Relaxed structures: BeHg4Se5

In BeHg4Se5, every Hg atom was replaced by Zn or Cd. Each began in the structure of BeHg4Se5, and the atoms and the lattice relaxed within its symmetry.

BeCd4Se5 (I-4), held on the lattice of BeHg4Se5, relaxed in r2SCAN:
{"group": "I-4", "cell": {"a": 9.395, "c": 5.987}, "sites": [["Be", "2a", 0, 0, 0], ["Cd", "8g", 0.1037, 0.2908, 0.5006], ["Se", "2d", 0, 0.5, 0.75], ["Se", "8g", 0.0852, 0.8199, 0.2164]]}

BeCd4Se5 (I-4), held on the lattice of BeHg4Se5, relaxed in PBEsol:
{"group": "I-4", "cell": {"a": 9.323, "c": 5.939}, "sites": [["Be", "2a", 0, 0, 0], ["Cd", "8g", 0.1035, 0.2907, 0.5008], ["Se", "2d", 0, 0.5, 0.75], ["Se", "8g", 0.0852, 0.8198, 0.2162]]}
